Relaxed point defects in Cu4Hf3O8 (R-3m)

Each is one defect in a periodic cell, named by the atoms that it adds and removes. Nearby atoms may have rearranged, and its site needn't be the most stable one. Unless it was free, the lattice is the bulk crystal's, which may come from another functional.

One interstitial Cu atom (Cu25Hf18O48, charge +2, atomic moments summing to 1 μB), loosely relaxed in r2SCAN:
91
Lattice="3.2436 -9.3633 5.7253 -6.4871 -7.4907 -5.7253 6.4871 -7.4907 -5.7253" pbc="T T T"
O -0.007 -14.991 -9.601
Hf 1.619 -14.064 -8.551
Hf -1.631 -14.048 -8.54
Hf 3.209 -11.251 -8.48
O 1.449 -15.865 -7.538
O -0.003 -13.377 -7.479
O 3.238 -13.137 -7.491
O -1.894 -10.176 -7.476
O 1.782 -10.133 -7.44
Cu 3.205 -18.777 -5.693
Cu 1.639 -15.886 -5.711
Cu 4.754 -15.905 -5.727
Cu 3.208 -13.262 -5.672
Cu 0.041 -13.218 -5.655
Cu -1.63 -10.25 -5.672
Cu 4.887 -10.242 -5.677
Cu 0.023 -7.576 -5.696
Cu 1.632 -21.439 -5.628
Cu 1.631 -10.211 -5.614
O -0.047 -18.745 -3.888
O 3.119 -18.537 -3.877
O -1.946 -16.011 -3.918
O 1.734 -16.034 -3.88
O 4.657 -16.043 -3.897
O -5.07 -10.46 -3.922
O 5.082 -10.511 -3.895
O -1.398 -10.426 -3.869
O 0.003 -7.518 -3.87
O 3.248 -7.291 -3.896
O -3.251 -7.241 -3.912
O 1.441 -21.627 -3.821
O 5.014 -21.605 -3.806
O -3.213 -13.14 -3.844
O 3.258 -13.129 -3.85
O 6.569 -13.148 -3.802
O 0.099 -12.945 -3.839
O 1.485 -10.392 -3.794
Hf 4.728 -17.879 -2.881
Hf 3.136 -15.013 -2.878
Hf -1.551 -12.199 -2.889
Hf -1.618 -6.544 -2.859
Hf 1.513 -17.789 -2.767
Cu 6.47 -14.991 -2.827
Hf 4.903 -12.197 -2.849
Hf -4.772 -12.102 -2.801
Hf 1.657 -12.142 -2.776
Hf -0.007 -9.361 -2.771
Hf 6.477 -9.362 -2.842
Hf 1.621 -6.583 -2.836
Hf 3.194 -3.765 -2.818
Hf -3.179 -14.966 -2.708
O 6.363 -16.839 -1.871
O 4.885 -14.136 -1.892
O -0.147 -17.041 -1.83
O 3.177 -16.867 -1.798
O -3.166 -11.453 -1.792
O 3.364 -11.534 -1.756
O 0.011 -11.259 -1.758
O 6.518 -11.267 -1.806
O 5.027 -8.373 -1.818
O -1.486 -8.313 -1.808
O -0.001 -5.843 -1.78
O 3.218 -5.638 -1.773
O 1.698 -2.706 -1.845
O -1.77 -13.93 -1.736
O 1.889 -13.942 -1.715
O 8.267 -13.919 -1.736
O 1.426 -8.319 -1.722
O -1.87 -2.6 -1.736
Cu -0.087 -16.828 -0.002
Cu 6.388 -16.768 -0.006
Cu 4.995 -14.18 -0.027
Cu 3.195 -11.264 0.03
Cu 6.532 -11.348 0.019
Cu 4.754 -8.413 -0.008
Cu 1.51 -2.793 -0.02
Cu 0.019 -0.101 0.031
Cu -1.629 -14.001 0.096
Cu 1.629 -13.952 0.099
Cu -0.022 -11.332 0.062
Cu 1.52 -8.27 0.117
Cu 0.076 -5.782 0.06
Cu 3.198 -5.757 0.053
O 5.041 -14.183 1.816
O 3.077 -10.957 1.811
O 1.422 -14.08 1.915
O -0.063 -11.243 1.886
O 1.577 -8.346 1.985
Hf 4.788 -10.341 2.812
Hf 1.551 -10.293 2.918
O 3.197 -9.383 3.932
